Relaxed surfaces of NbTe4Cs3 (Pnma)

Miller indices refer to the conventional cell with roughly a = 10.9 Å, b = 12.5 Å, c = 10.8 Å. A slab's termination, or an adsorbate's site, needn't be the most stable one. Unless it was free, the lattice is the bulk crystal's, which may come from another functional.

A (010) slab (12 Cs, 4 Nb and 16 Te atoms), relaxed in r2SCAN+rVV10:
32
Lattice="10.8561 0 0 0 10.8368 0 0 0 27.8372" pbc="T T F"
Cs 5.872 2.257 8.256
Cs 0.444 3.162 8.256
Te 7.136 5.899 8.715
Te 1.708 10.356 8.715
Nb 3.03 0.332 10.795
Te 8.61 2.459 10.751
Te 3.182 2.959 10.751
Nb 8.458 5.087 10.795
Te 0.041 6.056 10.768
Te 5.469 10.199 10.768
Cs 3.906 6.698 10.877
Cs 9.334 9.557 10.877
Te 7.292 5.831 13.013
Te 1.864 10.425 13.013
Cs 5.845 2.189 13.426
Cs 0.417 3.23 13.426
Cs 10.439 7.607 14.411
Cs 5.011 8.648 14.411
Te 8.992 0.412 14.824
Te 3.564 5.006 14.824
Cs 1.522 1.28 16.96
Cs 6.95 4.138 16.96
Nb 2.398 5.75 17.043
Nb 7.826 10.505 17.043
Te 5.387 0.638 17.069
Te 10.815 4.781 17.069
Te 7.674 7.877 17.086
Te 2.246 8.378 17.086
Te 9.148 0.481 19.122
Te 3.72 4.937 19.122
Cs 10.412 7.675 19.581
Cs 4.984 8.58 19.581

A (011) slab (24 Cs, 8 Nb and 32 Te atoms), relaxed in r2SCAN+rVV10:
64
Lattice="10.8561 0 0 0 16.5101 0 0 0 32.2305" pbc="T T F"
Te 7.11 2.463 8.322
Te 9.174 10.718 8.322
Te 0.046 4.064 9.522
Cs 4.025 4.381 9.48
Te 5.382 12.319 9.522
Cs 1.403 12.636 9.48
Cs 0.28 0.241 9.966
Cs 5.148 8.496 9.966
Nb 8.461 3.466 10.287
Nb 7.824 11.721 10.287
Cs 10.252 7.735 10.504
Cs 6.032 15.991 10.504
Te 7.259 5.563 11.311
Te 9.025 13.818 11.311
Te 3.205 1.738 11.821
Te 2.223 9.993 11.821
Te 8.58 1.675 12.2
Te 7.704 9.93 12.2
Te 3.628 6.203 13.024
Te 1.8 14.458 13.024
Cs 0.48 3.995 13.391
Cs 4.948 12.25 13.391
Nb 3.079 0.069 13.824
Nb 2.349 8.324 13.824
Cs 5.849 3.321 14.195
Cs 10.435 11.576 14.195
Te 10.779 7.668 14.561
Te 5.505 15.924 14.561
Cs 6.936 7.47 14.904
Cs 9.348 15.725 14.904
Te 1.866 1.237 15.815
Te 3.562 9.492 15.815
Te 8.99 3.331 16.415
Te 7.294 11.587 16.415
Cs 1.508 5.353 17.326
Cs 3.92 13.608 17.326
Te 5.351 5.155 17.67
Te 0.077 13.41 17.67
Cs 5.007 1.247 18.035
Cs 0.421 9.502 18.035
Nb 7.777 4.5 18.407
Nb 8.507 12.755 18.407
Cs 10.376 0.573 18.839
Cs 5.908 8.828 18.839
Te 9.056 6.62 19.206
Te 7.228 14.875 19.206
Te 2.276 2.894 20.031
Te 3.152 11.149 20.031
Te 7.651 2.831 20.41
Te 8.633 11.086 20.41
Te 1.831 7.261 20.92
Te 3.597 15.516 20.92
Cs 4.824 5.088 21.727
Cs 0.604 13.343 21.727
Nb 2.395 1.102 21.943
Nb 3.033 9.357 21.943
Cs 10.576 4.327 22.264
Cs 5.708 12.582 22.264
Te 10.81 0.504 22.708
Te 5.474 8.759 22.708
Cs 6.831 0.187 22.751
Cs 9.453 8.442 22.751
Te 3.746 2.105 23.909
Te 1.682 10.36 23.909

A (110) slab (24 Cs, 8 Nb and 32 Te atoms), relaxed in r2SCAN+rVV10 with the first 28 atoms held:
64
Lattice="10.8368 0 0 0 16.5228 0 0 0 32.861" pbc="T T F"
Cs 9.733 5.774 13.473
Te 5.913 8.785 13.633
Cs 3.205 2.494 13.689
Te 2.561 6.239 14.006
Nb 5.16 6.333 14.114
Cs 2.214 10.002 14.345
Cs 8.623 11.396 14.424
Nb 5.677 15.065 14.655
Te 8.276 15.16 14.763
Cs 7.632 2.382 15.08
Te 4.924 12.614 15.136
Cs 1.103 15.625 15.296
Te 0.494 2.921 16.384
Te 10.098 8.303 16.374
Te 4.679 0.14 16.487
Te 5.913 5.521 16.477
Cs 6.522 9.34 17.565
Te 10.342 12.351 17.725
Cs 2.214 6.06 17.781
Te 2.857 9.805 18.098
Nb 0.259 9.9 18.206
Cs 3.205 13.569 18.437
Cs 7.632 14.963 18.516
Nb 10.578 2.109 18.747
Te 7.979 2.203 18.855
Cs 8.623 5.948 19.172
Te 0.494 16.181 19.228
Cs 4.315 2.668 19.388
Te 10.034 0.93 8.314
Te 1.632 11.395 8.708
Cs 6.721 2.345 9.599
Cs 2.065 15.322 9.597
Te 9.893 4.945 9.662
Te 2.795 2.727 9.797
Nb 0.184 2.619 10.034
Te 8.278 11.702 9.998
Cs 2.514 6.541 10.16
Cs 7.578 7.929 10.212
Nb 10.78 11.278 10.664
Cs 8.646 15.247 11.075
Cs 4.536 11.986 11.364
Te 10.811 8.892 11.725
Te 6.121 4.796 12.237
Te 4.945 15.835 12.245
Te 10.429 1.778 12.456
Te 0.743 13.04 12.466
Te 5.01 6.664 20.405
Te 6.161 11.925 20.395
Te 0.703 3.646 20.624
Te 10.363 9.13 20.616
Te 5.393 16.074 21.136
Cs 9.954 12.979 21.497
Cs 3.228 9.719 21.786
Nb 5.361 13.687 22.197
Cs 2.159 0.513 22.649
Cs 7.933 1.901 22.7
Nb 5.603 5.823 22.827
Te 2.859 13.263 22.863
Te 8.213 5.715 23.064
Te 4.474 3.497 23.199
Cs 1.303 6.097 23.262
Cs 7.483 9.643 23.264
Te 7.05 13.57 24.153
Te 4.616 7.512 24.547

A (111) slab (24 Cs, 8 Nb and 32 Te atoms), relaxed in r2SCAN+rVV10 with the first 24 atoms held:
64
Lattice="15.3392 0 0 -7.6833 14.6277 0 0 0 29.3162" pbc="T T F"
Te 8.625 4.917 12.29
Te 4.431 2.169 12.625
Te 3.389 9.368 12.813
Te 6.741 11.939 12.765
Cs 5.074 6.002 13.292
Cs 9.528 9.089 13.265
Cs -5.047 13.322 13.282
Te 0.271 1.682 13.417
Cs -1.905 4.79 13.356
Te -1.627 11.572 13.36
Te 11.056 1.621 13.516
Cs 0.299 8.27 14.595
Cs 7.412 0.879 14.721
Te -3.345 7.528 15.8
Te 7.44 7.467 15.9
Cs 2.637 3.147 16.024
Cs 9.616 4.359 15.961
Cs 5.074 10.455 16.034
Te 1.654 12.205 15.956
Cs 13.522 0.06 16.051
Te -3.361 14.409 16.503
Te 8.625 11.838 16.552
Te 3.28 6.98 16.691
Te -0.915 4.232 17.026
Cs -0.389 4.993 8.77
Te 1.708 1.902 9.349
Te -0.361 11.483 9.291
Te 4.342 11.517 9.307
Cs 1.942 8.581 9.517
Cs 10.274 7.182 9.555
Cs -2.822 14.322 9.587
Te 11.755 3.613 9.752
Cs 5.881 4.266 9.764
Te -4.454 10.942 10.212
Te 8.236 1.251 10.302
Cs 13.581 0.208 10.466
Te 6.69 8.132 10.479
Nb -2.01 10.451 11.01
Te -1.63 7.842 11.108
Nb 5.361 10.245 11.322
Nb 9.938 2.822 11.463
Nb 2.013 2.764 11.802
Te 1.697 5.364 11.87
Cs 1.908 12.792 12.127
Cs -1.881 10.984 17.189
Te 6.013 3.785 17.446
Nb 5.698 6.385 17.514
Nb -2.227 6.327 17.853
Nb -5.333 13.532 17.994
Te 9.341 1.307 18.208
Nb 2.037 13.326 18.306
Te 1.021 1.016 18.837
Cs 9.469 8.941 18.85
Te -0.525 7.898 19.014
Te 4.481 12.835 19.104
Cs 1.83 4.883 19.552
Te 11.295 5.536 19.564
Cs 2.849 9.455 19.729
Cs 5.768 0.568 19.799
Cs 12.776 1.967 19.761
Te 6.002 7.246 19.967
Te -4.315 12.26 20.009
Te 0.388 12.294 20.025
Cs 8.1 4.156 20.547

A (210) slab (36 Cs, 12 Nb and 48 Te atoms), relaxed in r2SCAN+rVV10 with the first 40 atoms held:
96
Lattice="10.8368 0 0 0 27.1744 0 0 0 32.1801" pbc="T T F"
Te 4.924 12.073 13.166
Te 0.494 25.66 13.166
Cs 2.214 5.853 13.354
Cs 3.205 19.44 13.354
Cs 8.623 7.158 13.85
Cs 7.632 20.745 13.85
Te 5.913 0.938 14.038
Te 10.342 14.525 14.038
Te 10.098 3.621 14.777
Te 6.158 17.208 14.777
Te 4.924 8.105 14.895
Te 0.494 21.692 14.895
Nb 5.677 10.588 15.174
Nb 10.578 24.175 15.174
Te 8.276 10.645 15.306
Te 7.979 24.232 15.306
Cs 2.214 1.059 15.443
Cs 3.205 14.646 15.443
Cs 1.103 10.928 15.955
Cs 4.315 24.515 15.955
Cs 6.522 4.252 16.225
Cs 9.733 17.839 16.225
Cs 8.623 0.533 16.737
Cs 7.632 14.12 16.737
Te 2.857 4.535 16.874
Te 2.561 18.122 16.874
Nb 0.259 4.592 17.006
Nb 5.16 18.179 17.006
Te 10.342 7.074 17.285
Te 5.913 20.662 17.285
Te 4.679 11.559 17.403
Te 0.739 25.146 17.403
Te 4.924 0.655 18.142
Te 0.494 14.242 18.142
Cs 3.205 8.021 18.33
Cs 2.214 21.609 18.33
Cs 7.632 9.327 18.826
Cs 8.623 22.914 18.826
Te 10.342 3.106 19.014
Te 5.913 16.693 19.014
Te 1.226 9.205 8.395
Te 4.192 22.792 8.395
Cs 7.374 5.183 8.86
Cs 8.881 18.77 8.86
Te 6.292 1.475 9.812
Te 9.963 15.062 9.812
Te 8.032 8.752 9.987
Te 8.224 22.34 9.987
Nb 10.595 8.234 10.28
Nb 5.66 21.822 10.28
Te 10.819 5.635 10.379
Te 5.436 19.222 10.379
Cs 1.918 12.385 10.493
Cs 3.5 25.972 10.493
Cs 4.313 8.619 11.082
Cs 1.105 22.206 11.082
Cs 9.667 2.132 11.529
Cs 6.588 15.719 11.529
Te 2.601 2.319 11.783
Cs 8.618 11.938 11.811
Te 2.817 15.906 11.783
Cs 7.637 25.525 11.811
Nb 5.185 2.423 11.996
Nb 0.233 16.011 11.996
Te 5.92 4.912 12.353
Te 10.335 18.5 12.353
Te 0.668 9.323 12.525
Te 4.75 22.911 12.525
Te 6.087 5.856 19.655
Te 10.169 19.443 19.655
Te 0.502 10.267 19.827
Te 4.916 23.854 19.827
Nb 10.603 12.756 20.184
Nb 5.652 26.343 20.184
Cs 3.2 3.241 20.369
Te 8.02 12.86 20.397
Cs 2.219 16.828 20.369
Te 8.236 26.447 20.397
Cs 4.248 13.048 20.652
Cs 1.17 26.635 20.652
Cs 9.732 6.561 21.098
Cs 6.523 20.148 21.098
Cs 7.337 2.795 21.687
Cs 8.919 16.382 21.687
Te 5.401 9.545 21.801
Te 0.017 23.132 21.801
Nb 5.177 6.945 21.9
Nb 0.242 20.532 21.9
Te 2.613 6.427 22.193
Te 2.805 20.014 22.193
Te 4.545 0.117 22.368
Te 0.874 13.704 22.368
Cs 1.956 9.997 23.32
Cs 3.463 23.584 23.32
Te 6.645 5.974 23.785
Te 9.61 19.562 23.785

A (101) slab (24 Cs, 8 Nb and 32 Te atoms), relaxed in r2SCAN+rVV10:
64
Lattice="12.4558 0 0 0 15.3392 0 0 0 32.2829" pbc="T T F"
Cs 9.342 9.607 8.41
Te 9.342 3.78 8.536
Te 7.137 13.63 9.456
Te 11.547 13.63 9.456
Te 7.206 7.015 10.209
Te 11.478 7.015 10.209
Nb 9.342 5.53 10.424
Cs 6.833 2.042 10.832
Cs 11.851 2.042 10.832
Cs 0.44 10.354 10.792
Cs 5.788 10.354 10.792
Nb 9.342 13.379 10.844
Cs 3.114 14.975 10.794
Te 3.114 3.379 11.606
Te 3.114 7.92 11.867
Te 9.342 11.004 11.986
Te 9.342 15.166 12.723
Te 9.342 4.317 12.788
Te 3.114 12.068 12.921
Cs 0.479 5.72 13.459
Cs 5.749 5.72 13.459
Nb 3.114 9.591 13.851
Nb 3.114 2.351 14.018
Te 0.952 0.91 14.319
Te 5.276 0.91 14.319
Cs 9.342 7.926 14.253
Cs 6.774 12.77 14.361
Cs 11.91 12.77 14.361
Te 0.922 9.264 15.225
Te 5.306 9.264 15.225
Cs 9.342 1.872 15.773
Te 3.114 4.267 15.783
Te 9.342 11.018 16.5
Cs 3.114 13.413 16.509
Te 7.15 6.02 17.058
Te 11.534 6.02 17.058
Cs 0.546 2.515 17.922
Cs 5.682 2.515 17.922
Cs 3.114 7.358 18.029
Te 7.18 14.375 17.964
Te 11.504 14.375 17.964
Nb 9.342 12.934 18.264
Nb 9.342 5.693 18.432
Cs 6.707 9.564 18.824
Cs 11.977 9.564 18.824
Te 9.342 3.216 19.362
Te 3.114 10.968 19.495
Te 3.114 0.118 19.56
Te 3.114 4.28 20.297
Te 9.342 7.365 20.416
Te 9.342 11.906 20.677
Nb 3.114 1.906 21.439
Cs 9.342 0.309 21.488
Cs 6.668 4.931 21.491
Cs 12.016 4.931 21.491
Cs 0.605 13.243 21.451
Cs 5.623 13.243 21.451
Nb 3.114 9.754 21.859
Te 0.978 8.27 22.074
Te 5.25 8.27 22.074
Te 0.909 1.655 22.827
Te 5.319 1.655 22.827
Te 3.114 11.504 23.747
Cs 3.114 5.678 23.873

A (021) slab (24 Cs, 8 Nb and 32 Te atoms), relaxed in r2SCAN+rVV10 with the first 38 atoms held:
64
Lattice="10.8561 0 0 0 24.9978 0 0 0 31.425" pbc="T T F"
Cs 3.924 0.914 12.463
Te 0.075 0.598 12.644
Nb 2.356 12.68 12.884
Nb 8.5 24.73 13.142
Te 10.781 11.815 13.381
Te 9.031 7.108 13.59
Cs 6.932 11.499 13.562
Cs 4.94 16.537 13.683
Te 1.825 18.75 14.082
Cs 10.368 15.678 14.176
Te 3.216 22.734 14.289
Te 8.644 22.477 14.436
Cs 4.94 4.536 14.549
Te 7.253 1.464 14.643
Cs 10.368 3.677 15.042
Te 3.603 13.106 15.135
Cs 1.504 8.715 15.163
Te 5.353 8.399 15.344
Nb 3.072 20.481 15.584
Nb 7.784 7.534 15.841
Te 5.503 19.616 16.081
Te 7.253 14.909 16.29
Cs 9.352 19.3 16.262
Cs 0.488 24.338 16.383
Te 3.603 1.553 16.782
Cs 5.916 23.479 16.876
Te 2.212 5.538 16.989
Te 7.64 5.281 17.136
Cs 0.488 12.337 17.249
Te 9.031 9.265 17.343
Cs 5.916 11.478 17.742
Te 1.825 20.907 17.835
Cs 3.924 16.516 17.863
Te 0.075 16.2 18.044
Nb 2.356 3.285 18.283
Nb 8.5 15.335 18.541
Te 10.781 2.419 18.781
Cs 6.932 2.104 18.962
Te 9.25 16.46 8.307
Cs 4.92 13.932 9.236
Cs 10.369 13.028 9.74
Te 5.409 17.74 9.883
Cs 1.411 18.107 10.054
Nb 7.828 16.892 10.435
Te 7.159 24.312 10.968
Te 3.64 10.967 11.424
Te 2.198 14.932 11.536
Te 7.626 14.6 11.706
Cs 0.393 21.781 11.958
Te 9.008 18.586 12.052
Cs 5.976 20.852 12.26
Cs 4.88 7.163 19.165
Te 1.848 9.429 19.374
Cs 10.464 6.234 19.467
Te 3.23 13.415 19.719
Te 8.658 13.083 19.889
Te 7.216 17.048 20.001
Te 3.697 3.703 20.457
Nb 3.028 11.123 20.99
Cs 9.445 9.908 21.371
Te 5.448 10.275 21.542
Cs 0.487 14.987 21.685
Cs 5.937 14.083 22.189
Te 1.606 11.555 23.118

A (120) slab (24 Cs, 8 Nb and 32 Te atoms), relaxed in r2SCAN+rVV10 with the first 32 atoms held:
64
Lattice="10.8368 0 0 0 25.0314 0 0 0 30.0538" pbc="T T F"
Nb 5.677 18.339 12.504
Te 8.276 18.464 12.576
Te 0.494 23.042 12.707
Cs 1.103 19.078 12.928
Cs 2.214 1.435 13
Cs 8.623 14.797 13.486
Te 6.158 7.802 13.639
Te 5.913 12.07 13.592
Te 4.679 20.448 13.714
Te 4.924 16.18 13.761
Cs 2.214 13.453 13.867
Cs 8.623 1.784 14.352
Cs 9.733 9.172 14.425
Te 10.342 5.207 14.646
Te 2.561 9.786 14.777
Nb 5.16 9.911 14.849
Nb 10.578 23.048 15.205
Te 7.979 23.172 15.277
Te 4.924 2.719 15.408
Cs 4.315 23.786 15.629
Cs 3.205 6.143 15.702
Cs 7.632 19.505 16.187
Te 10.098 12.51 16.34
Te 10.342 16.778 16.293
Te 0.739 0.125 16.415
Te 0.494 20.888 16.462
Cs 3.205 18.162 16.568
Cs 7.632 6.492 17.053
Cs 6.522 13.88 17.126
Te 5.913 9.916 17.347
Te 2.857 14.494 17.478
Nb 0.259 14.619 17.55
Te 6.172 23.504 8.275
Te 6.025 2.744 8.471
Cs 2.385 4.037 8.513
Cs 9.333 0.455 8.779
Te 2.472 0.406 9.235
Nb 5.09 0.527 9.466
Te 4.712 18.344 10.127
Cs 3.404 21.921 10.372
Te 10.217 3.257 10.923
Te 10.475 7.53 11.001
Cs 3.312 8.755 11.21
Cs 7.644 22.122 11.607
Cs 6.674 4.359 11.917
Te 5.762 0.376 12.014
Te 2.979 5.141 12.074
Nb 0.358 5.331 12.173
Nb 5.777 2.596 17.881
Te 8.397 2.785 17.98
Te 0.344 7.551 18.04
Cs 1.255 3.568 18.137
Cs 2.225 10.836 18.447
Cs 8.73 24.203 18.844
Te 5.056 0.397 19.053
Te 4.799 4.67 19.131
Cs 8.822 11.038 19.682
Te 10.13 14.614 19.927
Nb 10.508 7.4 20.588
Te 7.891 7.521 20.819
Cs 3.915 7.472 21.275
Cs 7.804 3.89 21.541
Te 0.606 5.183 21.583
Te 0.753 9.454 21.779

A (100) slab (12 Cs, 4 Nb and 16 Te atoms), relaxed in r2SCAN+rVV10:
32
Lattice="10.8368 0 0 0 12.4558 0 0 0 27.386" pbc="T T F"
Te 6.547 9.342 8.18
Cs 7.569 0.454 8.755
Cs 7.569 5.774 8.755
Te 0.361 0.932 9.935
Te 0.361 5.296 9.935
Te 2.773 9.342 10.17
Cs 9.852 9.342 10.178
Nb 5.332 9.342 10.508
Nb 10.475 3.114 11.16
Te 7.865 3.114 11.397
Te 6.027 7.195 11.862
Te 6.027 11.489 11.862
Cs 4.305 3.114 12.34
Cs 2.252 6.815 13.043
Cs 2.252 11.869 13.043
Te 0.693 3.114 13.57
Te 10.143 9.342 13.816
Cs 8.585 0.587 14.343
Cs 8.585 5.641 14.343
Cs 6.532 9.342 15.046
Te 4.81 0.967 15.524
Te 4.81 5.261 15.524
Te 2.971 9.342 15.989
Nb 0.362 9.342 16.226
Nb 5.505 3.114 16.878
Cs 0.985 3.114 17.208
Te 8.064 3.114 17.216
Te 10.476 7.16 17.451
Te 10.476 11.524 17.451
Cs 3.268 6.682 18.632
Cs 3.268 12.002 18.632
Te 4.29 3.114 19.206
